Relaxed surfaces of MoZr4C5 (I4/m)

Miller indices refer to the conventional cell with roughly a = 7.3 Å, c = 4.6 Å. A slab's termination, or an adsorbate's site, needn't be the most stable one. Unless it was free, the lattice is the bulk crystal's, which may come from another functional.

A (001) slab (25 C, 5 Mo and 20 Zr atoms), relaxed in r2SCAN:
50
Lattice="7.3155 0 0 0 7.3155 0 0 0 24.2705" pbc="T T F"
C 5.208 0.715 7.522
C 0.715 2.108 7.522
C 3.658 3.658 7.465
C 6.601 5.208 7.522
C 2.108 6.601 7.522
Zr 2.908 1.464 7.562
Zr 5.852 2.908 7.562
Zr 1.464 4.407 7.562
Zr 4.407 5.852 7.562
Mo 0 0 7.816
C 0 0 9.787
C 2.932 1.509 9.782
C 5.807 2.932 9.782
C 1.509 4.384 9.782
C 4.384 5.807 9.782
Zr 5.101 0.733 9.857
Zr 0.733 2.214 9.857
Zr 6.582 5.101 9.857
Zr 2.214 6.582 9.857
Mo 3.658 3.658 9.972
Mo 0 0 12.135
C 5.157 0.731 12.135
Zr 2.936 1.467 12.135
C 0.731 2.159 12.135
Zr 5.848 2.936 12.135
C 3.658 3.658 12.135
Zr 1.467 4.38 12.135
C 6.585 5.157 12.135
Zr 4.38 5.848 12.135
C 2.159 6.585 12.135
Mo 3.658 3.658 14.299
Zr 5.101 0.733 14.413
Zr 0.733 2.214 14.413
Zr 6.582 5.101 14.413
Zr 2.214 6.582 14.413
C 0 0 14.483
C 2.932 1.509 14.489
C 5.807 2.932 14.489
C 1.509 4.384 14.489
C 4.384 5.807 14.489
Mo 0 0 16.454
C 5.208 0.715 16.748
Zr 2.908 1.464 16.708
C 0.715 2.108 16.748
Zr 5.852 2.908 16.708
Zr 1.464 4.407 16.708
C 6.601 5.208 16.748
Zr 4.407 5.852 16.708
C 2.108 6.601 16.748
C 3.658 3.658 16.806

A (310) slab (25 C, 5 Mo and 20 Zr atoms), relaxed in r2SCAN:
50
Lattice="4.6352 0 0 2.3176 11.5668 0 0 0 24.3476" pbc="T T F"
C 4.635 4.493 7.536
C 2.318 6.952 7.504
Zr 2.318 0.051 7.626
C 4.635 0.101 7.555
C 2.318 2.311 7.625
Zr 2.318 4.56 7.636
Zr 4.635 6.937 7.591
Zr 2.318 9.279 7.622
C 4.635 9.267 7.608
Mo 4.635 2.317 7.823
C 4.635 2.326 9.802
C 4.635 6.969 9.808
C 2.318 9.254 9.813
C 4.635 11.531 9.826
Zr 2.318 2.302 9.913
C 2.318 4.615 9.862
Zr 4.635 4.678 9.915
Zr 2.318 6.959 9.868
Mo 4.635 9.256 9.871
Zr 2.318 11.519 9.929
C 2.318 6.899 12.137
C 4.635 9.269 12.124
Zr 2.318 0.012 12.194
Zr 4.635 2.326 12.18
C 2.318 2.354 12.211
Mo 2.318 4.627 12.174
C 4.635 4.627 12.174
Zr 4.635 6.928 12.167
Zr 2.318 9.242 12.154
C 2.318 11.551 12.224
Zr 4.635 4.575 14.433
Zr 2.318 6.951 14.434
Zr 4.635 9.302 14.418
C 2.318 -0.001 14.534
Zr 2.318 2.295 14.48
C 4.635 2.284 14.539
C 2.318 4.638 14.486
C 4.635 6.927 14.545
C 2.318 9.29 14.522
Mo 2.318 11.564 14.477
Mo 4.635 6.936 16.525
Zr 2.318 4.694 16.711
C 2.318 6.942 16.723
Zr 2.318 9.203 16.722
Zr 4.635 11.541 16.726
C 2.318 11.554 16.739
C 2.318 2.301 16.843
Zr 4.635 2.317 16.756
C 4.635 4.761 16.811
C 4.635 9.152 16.793
